Relaxed structures: amorphous Si11Ge6Sb6Te77

A learned potential made each cell by melting and quenching, and DFT then relaxed it at 0 K.

A cell of the glass, with its volume free (6 Ge, 6 Sb, 11 Si and 77 Te atoms), relaxed in r2SCAN+rVV10:
100
Lattice="15.2753 0 0 0 15.2753 0 0 0 15.2753" pbc="T T T"
Si 0.511 6.08 0.174
Ge 6.825 4.981 0.313
Te 5.556 11.228 0.27
Te 9.561 4.888 0.538
Te 9.641 2.047 0.611
Te 9.074 8.14 0.55
Ge 0.699 12.967 0.836
Te 13.976 4.423 0.932
Te 5.362 13.937 0.987
Te 5.698 2.782 1.124
Te 5.594 7.185 1.19
Si 3.428 5.931 1.617
Te 9.624 11.482 1.765
Te 13.693 13.846 1.781
Te 13.029 9.033 1.895
Te 1.472 7.498 2.04
Te 2.599 13.326 2.665
Te 1.986 2.39 2.836
Si 9.276 7.99 3.039
Te 9.9 14.036 2.978
Si 15.061 3.534 3.067
Te 9.03 1.818 3.383
Te 10.521 4.446 3.468
Ge 6.299 3.184 3.715
Te 11.678 7.464 3.726
Te 13.402 1.771 3.842
Si 8.828 10.186 3.773
Te 3.57 4.635 3.85
Te 2.498 10.846 3.861
Te 13.589 11.878 3.98
Te 8.072 6.002 4.193
Te 6.324 10.266 4.207
Te 4.92 0.903 4.414
Te 5.293 7.056 4.68
Te 14.939 5.221 4.93
Te 6.203 12.913 4.942
Si 0.364 11.151 5.186
Te 14.787 8.83 5.564
Sb 9.258 13.524 5.744
Si 13.534 3.324 5.829
Te 10.077 10.752 5.863
Te 0.812 14.652 6.089
Te 7.911 1.395 6.436
Te 11.236 4.321 6.416
Te 11.789 15.01 6.353
Te 3.516 2.218 6.459
Si 0.556 12.402 7.131
Te 5.125 6.215 7.359
Te 14.754 2.152 7.7
Te 1.091 7.986 7.684
Te 6.391 12.701 7.807
Sb 3.149 14.83 7.818
Sb 10.105 2.109 7.992
Sb 5.835 3.05 8.163
Te 7.739 6.637 8.341
Te 7.158 10.076 8.345
Te 13.766 11.897 8.495
Te 12.411 7.57 8.562
Si 12.244 13.903 8.558
Te 2.528 11.769 8.692
Te 15.161 4.409 9.216
Te 10.461 12.351 9.414
Te 8.555 4.235 9.589
Te 5.647 0.58 9.653
Te 14.795 8.648 9.806
Te 3.696 4.024 9.977
Te 8.73 14.396 9.983
Te 1.636 0.373 10.063
Te 10.286 8.18 10.241
Te 12.658 0.463 10.262
Te 3.856 8.396 10.412
Te 12.774 5.165 10.569
Si 5.903 9.876 10.561
Si 3.672 1.664 10.821
Te 0.997 11.538 11.088
Te 5.244 12.218 11.419
Ge 10.494 0.008 11.691
Te 9.819 2.456 12.284
Te 10.571 6.354 12.31
Te 7.377 8.741 12.253
Te 0.277 2.974 12.38
Te 9.088 10.959 12.742
Ge 14.407 14.375 12.726
Te 6.623 2.434 12.805
Te 12.783 3.4 12.801
Te 6.384 5.141 13.002
Te 3.395 8.495 13.104
Te 4.063 1.334 13.277
Sb 2.881 11.283 13.326
Te 13.34 11.95 13.44
Ge 6.964 12.227 13.531
Te 14.738 7.368 13.583
Te 10.844 13.498 13.635
Te 1.547 14.5 14.148
Te 7.601 14.527 14.516
Te 12.127 7.797 14.707
Te 13.167 0.548 14.781
Te 2.6 4.818 14.775
Sb 0.374 1.889 15.028
Te 0.486 10.59 14.996

A cell of the glass, with its volume free (6 Ge, 6 Sb, 11 Si and 77 Te atoms), relaxed in r2SCAN+rVV10:
100
Lattice="15.2625 0 0 0 15.2625 0 0 0 15.2625" pbc="T T T"
Te 6.684 9.216 0.042
Si 8.7 12.993 0.141
Te 9.164 6.304 0.3
Te 15.166 12.181 0.286
Te 0.444 0.959 0.401
Te 5.747 5.066 0.477
Sb 3.988 7.422 0.621
Te 0.712 8.907 0.599
Te 4.069 2.867 0.815
Si 1.506 14.015 0.931
Te 4.67 10.848 1.079
Te 1.488 6.281 1.248
Te 8.87 10.79 1.44
Te 13.219 0.593 1.628
Te 8.351 15.026 1.682
Te 12.535 8.26 1.795
Si 12.978 3.075 1.889
Te 5.042 14.45 2.604
Te 10.72 3.691 2.8
Te 10.058 7.825 3.072
Te 6.823 5.947 3.154
Si 4.766 7.49 3.193
Te 14.466 11.928 3.156
Te 14.809 4.146 3.279
Te 10.717 12.427 3.306
Te 2.445 13.59 3.276
Te 3.227 3.057 3.435
Te 5.3 9.932 3.738
Te 1.246 10.091 3.704
Sb 7.946 13.26 3.836
Ge 4.939 1.266 4.254
Te 7.288 2.425 4.332
Te 14.989 7.974 4.58
Te 3.24 6.741 5.054
Ge 11.523 2.939 5.156
Te 11.427 0.282 5.269
Te 14.419 0.549 5.411
Si 13.921 3.097 5.365
Te 10.848 8.799 5.593
Si 11.175 11.31 5.562
Te 8.344 0.223 5.688
Te 7.532 6.708 5.95
Te 13.5 12.059 6.072
Sb 5.069 5.051 6.423
Te 6.701 9.313 6.441
Te 4.147 0.54 6.62
Te 12.617 6.096 6.647
Te 2.648 2.869 6.794
Te 10.467 4.409 7.009
Te 2.993 10.896 7.059
Te 14.994 8.98 7.242
Te 9.562 12.486 7.185
Te 5.45 12.238 7.294
Te 14.686 4.328 7.399
Te 1.385 13.281 7.538
Ge 12.03 14.334 7.944
Te 14.672 0.317 8.189
Te 4.319 6.519 8.664
Te 11.838 9.821 8.802
Te 10.654 1.194 9.068
Te 6.308 2.812 9.06
Te 0.682 7.396 9.315
Te 8.656 6.916 9.445
Te 7.414 9.364 9.368
Sb 0.326 11.746 9.697
Ge 9.919 11.52 9.757
Te 7.761 14.229 9.868
Si 4.518 4.383 9.975
Te 2.199 3.271 10.142
Te 2.888 10.497 10.153
Sb 5.55 12.358 10.18
Te 13.605 6.348 10.518
Te 12.178 13.067 10.536
Te 3.932 14.559 10.649
Ge 12.432 8.671 11.001
Si 11.455 0.175 11.177
Te 7.902 2.952 11.378
Te 11.018 4.969 11.786
Te 0.129 13.672 11.817
Te 13.422 1.454 12.177
Te 6.513 9.158 12.191
Te 5.349 5.119 12.255
Sb 8.31 6.859 12.316
Te 14.135 10.123 12.39
Si 7.737 14.724 12.356
Te 2.932 6.601 12.458
Ge 2.6 13.393 12.531
Te 10.392 8.949 12.714
Te 1.612 4.212 12.757
Te 6.271 1.408 13
Te 3.07 10.899 13.019
Si 9.967 15.232 12.986
Si 11.879 3.137 13.263
Te 15.065 7.716 13.423
Te 6.848 12.78 13.705
Te 9.834 2.118 14.348
Te 10.917 13.275 14.259
Te 11.665 7.013 14.639
Te 3.408 14.684 14.647
Te 13.484 4.245 14.941

A cell of the glass, with its volume free (6 Ge, 6 Sb, 11 Si and 77 Te atoms), relaxed in r2SCAN+rVV10:
100
Lattice="15.3058 0 0 0 15.3058 0 0 0 15.3058" pbc="T T T"
Te 9.435 7.882 0.201
Te 6.598 1.111 0.393
Te 8.21 4.816 0.351
Te 5.475 5.13 0.526
Te 10.828 10.33 0.48
Te 14.619 11.789 0.474
Te 6.795 12.136 0.479
Si 5.513 7.693 0.653
Te 0.025 3.545 0.925
Te 1.506 6.412 0.894
Te 2.988 13.97 1.349
Te 12.574 4.954 1.555
Te 14.095 14.234 1.597
Te 9.559 14.955 1.638
Te 2.716 2.504 1.705
Te 3.376 8.576 1.713
Te 10.658 2.247 1.863
Te 7.467 8.381 2.138
Te 13.977 7.897 2.32
Ge 4.845 0.483 2.38
Sb 4.687 11.827 2.397
Te 0.127 10.3 2.704
Te 11.759 13.835 2.943
Te 8.795 3.986 2.968
Te 14.47 2.339 3.365
Si 1.567 1.591 3.731
Te 3.594 5.503 3.781
Te 11.341 7.755 3.802
Te 6.217 13.734 3.833
Te 1.979 14.407 3.966
Te 8.986 11.215 4.097
Sb 15.151 6.055 4.806
Te 7.692 1.471 5.243
Si 10.832 9.871 5.19
Te 4.67 3.476 5.277
Te 5.419 9.099 5.306
Te 7.238 6.913 5.503
Te 3.035 11.271 5.529
Ge 3.508 7.332 5.649
Te 13.02 11.015 5.644
Te 10.402 1.142 5.693
Te 11.244 3.916 5.783
Te 1.122 8.378 5.814
Te 9.814 13.312 5.753
Te 2.311 2.293 6.057
Te 13.824 0.767 6.243
Te 12.773 6.681 6.176
Sb 4.583 13.504 6.508
Te 0.666 12.602 6.955
Ge 13.07 3.036 7.416
Te 10.009 9.168 7.466
Te 6.424 11.631 7.623
Te 6.756 0.533 7.687
Te 14.829 4.975 7.681
Ge 8.11 13.558 7.748
Si 6.442 6.364 7.814
Te 3.93 6.365 8.014
Te 7.711 4.23 8.283
Sb 12.066 10.934 8.347
Te 14.036 14.259 8.491
Te 13.889 8.876 9.005
Si 1.836 12.218 9.214
Te 0.991 1.236 9.475
Te 3.208 2.983 9.475
Te 2.975 9.958 9.454
Te 3.522 14.016 9.468
Te 12.005 2.013 9.582
Te 9.763 13.775 9.734
Te 7.205 7.816 9.752
Si 8.45 5.679 10.206
Te 10.927 6.053 10.461
Te 15.223 12.462 10.938
Si 14.742 9.954 11.065
Si 11.677 3.778 11.323
Te 6.174 11.874 11.331
Te 6.606 0.801 11.372
Te 1.313 6.626 11.395
Si 1.591 9.121 11.39
Si 4.541 2.23 11.484
Ge 8.739 12.18 11.52
Te 5.082 4.728 11.568
Te 9.921 9.822 11.569
Sb 0.581 2.439 11.947
Te 7.719 4.667 12.406
Te 13.678 4.72 12.57
Te 10.31 2.185 12.79
Te 14.293 0.331 12.852
Te 11.925 13.063 13.102
Te 13.63 9.241 13.225
Te 3.087 1.236 13.283
Si 11.508 10.574 13.375
Te 3.197 11.953 13.527
Te 5.883 8.415 13.559
Te 2.712 5.8 13.706
Ge 5.67 10.986 13.729
Te 9.263 13.525 13.705
Sb 5.538 14.819 13.66
Te 2.09 9.504 13.842
Te 12.446 1.604 14.446
Te 11.779 5.909 14.426

A cell of the glass, with its volume free (6 Ge, 6 Sb, 11 Si and 77 Te atoms), relaxed in r2SCAN+rVV10:
100
Lattice="15.2118 0 0 0 15.2118 0 0 0 15.2118" pbc="T T T"
Si 5.858 10.246 0.146
Te 1.336 14.489 0.216
Te 8.674 1.056 0.353
Te 4.857 1.743 0.52
Te 3.659 11.309 0.658
Ge 3.166 3.682 1.049
Te 12.266 8.211 1.017
Te 14.906 6.734 1.08
Si 7.048 2.802 1.17
Te 13.819 2.322 1.399
Te 3.819 6.158 1.443
Te 9.909 12.411 1.473
Te 11.139 4.002 2.014
Te 6.977 9.381 2.323
Te 14.979 11.315 2.397
Ge 8.817 14.673 2.445
Te 8.814 5.601 2.525
Si 0.78 13.669 2.494
Te 14.848 4.639 2.96
Si 8.109 11.517 3.119
Ge 4.385 11.347 3.237
Te 6.508 13.474 3.287
Te 2.174 3.134 3.396
Te 12.268 12.884 3.383
Te 10.889 8.406 3.49
Te 6.921 3.449 3.629
Te 14.586 0.158 3.774
Te 4.797 1.326 3.754
Te 2.818 9.135 3.753
Te 10.802 0.323 4.009
Te 2.695 13.367 4.145
Ge 11.447 10.659 4.679
Sb 0.788 11.25 5.085
Te 9.043 11.416 5.452
Te 7.788 7.146 5.675
Te 8.941 1.817 5.805
Te 11.184 4.627 5.756
Te 4.345 5.963 5.801
Te 14.007 13.386 5.796
Te 12.524 7.12 5.97
Si 3.84 8.405 5.963
Te 14.444 2.719 6.37
Te 4.967 0.706 6.483
Te 5.443 10.233 6.518
Te 13.27 10.293 6.505
Te 1.534 5.74 6.695
Si 9.224 5.672 7.035
Sb 3.177 2.684 7.34
Te 1.792 8.404 7.521
Te 0.947 0.942 7.555
Te 7.654 3.781 7.809
Te 10.741 0.968 7.872
Sb 7.633 9 8.102
Te 14.056 6.452 8.349
Sb 12.969 3.808 8.567
Te 1.908 12.078 8.56
Te 10.658 11.812 8.685
Te 7.451 14.184 8.912
Te 4.597 13.269 8.999
Te 10.06 6.954 9.072
Ge 9.258 2.403 9.45
Te 5.778 7.407 9.555
Te 4.375 2.637 9.85
Sb 3.881 9.674 9.898
Te 13.715 14.288 9.868
Te 13.978 10.137 9.974
Si 12.498 12.125 10.348
Si 8.856 12.531 10.31
Te 3.117 5.19 10.444
Te 14.994 3.169 10.535
Ge 0.736 13.16 10.629
Te 7.604 0.933 10.839
Te 7.527 10.492 10.805
Te 8.183 5.671 10.866
Te 1.801 7.957 10.987
Te 10.161 3.683 11.532
Si 4.241 13.271 11.574
Te 13.901 5.801 11.756
Te 2.237 14.858 11.84
Te 9.881 14.134 12.052
Te 0.127 11.136 12.165
Te 3.811 10.972 12.429
Te 13.431 1.79 12.495
Te 10.44 8.501 12.482
Te 6.104 3.852 12.708
Te 11.614 12.029 12.725
Si 3.824 4.913 12.866
Te 13.1 8.13 13.227
Te 5.847 14.114 13.357
Te 1.749 8.153 13.798
Te 5.984 8.191 13.785
Te 1.977 3.45 13.915
Te 7.433 11.891 14.147
Sb 13.784 4.139 14.159
Si 3.87 6.856 14.228
Te 14.091 13.493 14.414
Te 11.124 4.904 14.61
Te 9.443 9.064 14.98
Te 12.247 0.277 15.115
Te 7.468 4.97 15.175

A cell of the glass, with its volume free (6 Ge, 6 Sb, 11 Si and 77 Te atoms), relaxed in r2SCAN+rVV10:
100
Lattice="15.3325 0 0 0 15.3325 0 0 0 15.3325" pbc="T T T"
Te 3.437 1.143 0.038
Te 0.971 14.976 0.016
Te 12.038 1.439 0.123
Te 6.926 10.934 0.088
Si 12.133 14.225 0.096
Te 9.928 9.848 0.17
Te 9.735 13.433 0.29
Te 10.831 5.465 0.426
Te 12.748 9.461 0.444
Te 3.925 9.502 0.521
Te 1.822 7.713 1.035
Ge 9.591 7.571 1.39
Te 7.03 7.128 1.528
Te 8.13 2.188 1.682
Te 13.506 13.46 2.121
Si 5.204 14.004 2.25
Te 4.185 4.142 2.403
Sb 10.521 0.944 2.547
Te 14.428 2.086 2.924
Ge 3.071 6.473 2.922
Si 12.362 9.837 2.863
Te 3.377 12.477 2.894
Te 7.487 13.198 3.203
Te 11.513 12.146 3.522
Te 6.482 10.57 3.611
Te 4.774 0.648 3.83
Te 10.664 8.109 3.808
Te 1.472 1.224 3.922
Te 14.614 9.322 3.897
Ge 7.083 1.946 4.04
Te 11.127 3.342 3.997
Ge 7.063 7.034 4.201
Si 2.607 3.49 4.29
Te 1.181 5.554 4.469
Te 4.587 7.96 4.507
Si 13.133 2.245 5.064
Te 7.197 4.41 5.181
Sb 8.881 10.383 5.196
Te 0.128 12.841 5.482
Te 13.161 6.037 5.738
Te 8.474 0.691 5.813
Sb 6.391 14.029 5.891
Te 12.156 0.13 6.13
Si 14.638 10.5 6.131
Te 4.153 11.639 6.196
Te 3.622 2.803 6.529
Te 14.344 3.74 6.756
Te 7.568 8.527 6.887
Si 5.496 4.374 7.106
Te 10.729 6.051 7.223
Ge 14.284 14.407 7.239
Te 1.132 9.235 7.275
Te 12.363 10.332 7.311
Te 2.763 13.791 7.326
Te 8.413 12.524 7.393
Te 10.315 3.415 7.799
Te 4.698 6.608 7.989
Te 0.508 1.054 8.081
Te 4.92 15.189 8.487
Sb 14.439 7.699 8.596
Te 4.482 10.728 8.894
Sb 7.251 10.466 9.039
Te 6.54 3.435 9.217
Te 14.234 13.201 9.605
Te 11.271 14.623 9.598
Te 13.732 2.111 9.695
Te 1.14 6.085 9.673
Si 12.954 10.997 9.715
Te 8.852 0.637 9.817
Te 9.286 7.369 9.864
Si 5.535 5.543 10.168
Te 10.304 2.945 10.648
Te 12.642 5.178 10.551
Te 14.64 9.508 10.841
Te 2.61 2.803 10.886
Te 10.75 10.95 11.013
Te 5.201 14.273 11.13
Te 6.883 7.314 11.434
Si 14.964 5.351 11.57
Te 11.365 7.463 11.725
Te 2.532 14.623 11.719
Ge 11.009 13.445 11.897
Te 3.958 4.942 12.071
Te 14.497 1.261 12.248
Te 4.744 10.991 12.167
Te 1.617 12.105 12.327
Si 0.619 3.319 12.385
Te 7.505 10.825 12.717
Te 6.612 2.526 12.782
Sb 8.756 14.377 13.133
Te 4.035 8.533 13.225
Te 14.598 7.055 13.439
Te 13.186 13.271 13.361
Te 9.239 1.829 13.63
Te 9.065 5.846 13.65
Te 6.739 4.597 14.665
Te 1.385 3.759 14.763
Te 5.343 14.518 15.116
Te 14.216 4.948 15.227
Te 1.999 12.449 15.214

A cell of the glass, with its volume free (6 Ge, 6 Sb, 11 Si and 77 Te atoms), relaxed in r2SCAN+rVV10:
100
Lattice="15.3308 0 0 0 15.3308 0 0 0 15.3308" pbc="T T T"
Te 11.131 2.013 0.048
Si 8.598 2.104 0.128
Te 2.128 13.719 0.151
Si 10.544 12.476 0.411
Te 14.987 10.343 0.521
Te 7.147 10.072 0.848
Te 12.763 13.551 0.977
Te 0.367 0.69 1.095
Te 4.892 6.311 1.108
Te 8.481 13.801 1.071
Te 5.098 1.774 1.263
Te 1.315 8.288 1.361
Te 12.023 5.999 1.62
Te 10.257 10.384 1.831
Si 11.773 3.547 1.948
Sb 15.31 4.935 2.172
Te 2.355 3.357 2.333
Te 7.596 2.095 2.449
Sb 2.519 12.281 2.63
Te 13.977 2.472 2.808
Te 11.457 15.029 2.935
Si 3.73 5.295 3.135
Te 8.754 7.034 3.41
Te 4.871 8.701 3.631
Te 12.648 10.076 3.585
Te 4.264 14.279 3.632
Te 0.186 13.304 3.766
Te 10.41 3.075 4.053
Te 8.921 11.613 4.523
Te 2.49 6.979 4.61
Te 5.66 4.671 4.672
Si 6.528 7.096 4.683
Si 9.815 5.381 5.011
Te 15.313 9.771 5.116
Te 12.419 14.248 5.326
Te 4.554 11.106 5.539
Te 0.43 5.042 5.558
Sb 2.27 14.84 5.608
Sb 11.461 11.574 5.769
Te 3.677 2.037 5.897
Te 11.742 6.564 6.146
Si 1.589 3.139 6.757
Te 14.906 12.124 6.772
Te 8.27 4.643 6.893
Te 7.681 12.675 6.931
Te 7.097 8.083 6.953
Te 15.153 1.425 7.112
Te 10.115 1.037 7.376
Te 14.984 8.187 7.374
Si 5.191 9.624 7.509
Te 4.041 13.309 7.513
Te 12.385 4.281 7.637
Te 4.112 6.024 7.832
Si 9.961 3.364 8.264
Te 9.898 12.793 8.619
Te 3.165 8.58 8.653
Ge 2.366 4.196 8.823
Te 14.266 10.441 8.944
Te 13.159 13.644 8.855
Te 6.614 10.88 9.19
Te 2.286 11.93 9.19
Te 4.815 2.805 9.448
Te 1.447 0.583 9.593
Sb 6.273 5.263 9.821
Sb 9.405 0.113 9.949
Te 6.657 14.71 10.082
Te 0.676 5.611 10.207
Te 12.81 7.632 10.161
Ge 13.341 4.908 10.319
Ge 14.36 0.017 10.391
Te 8.955 3.285 10.541
Te 8.919 7.692 10.709
Te 12.9 2.084 10.963
Te 5.466 9.271 11.391
Te 3.62 12.55 11.589
Te 5.583 1.333 11.747
Si 11.09 7.271 11.947
Te 4.729 6.144 12.068
Te 2.187 14.885 12.251
Te 0.762 8.649 12.421
Si 7.795 9.218 12.395
Te 8.28 11.704 12.398
Te 11.539 14.711 12.547
Te 12.655 10.801 12.687
Te 14.551 14.133 12.727
Te 11.516 4.994 12.955
Te 3.737 3.726 13.142
Ge 10.665 12.341 13.319
Te 1.266 11.084 13.673
Te 11.214 8.824 13.945
Te 14.789 1.704 13.955
Te 7.989 15.326 14.138
Te 7.801 4.147 14.226
Te 2.422 7.408 14.228
Ge 13.303 6.376 14.507
Te 0.028 4.481 14.635
Te 7.66 7.93 14.582
Te 4.841 13.2 14.716
Ge 5.358 3.962 15.183
Te 4.484 10.49 15.158
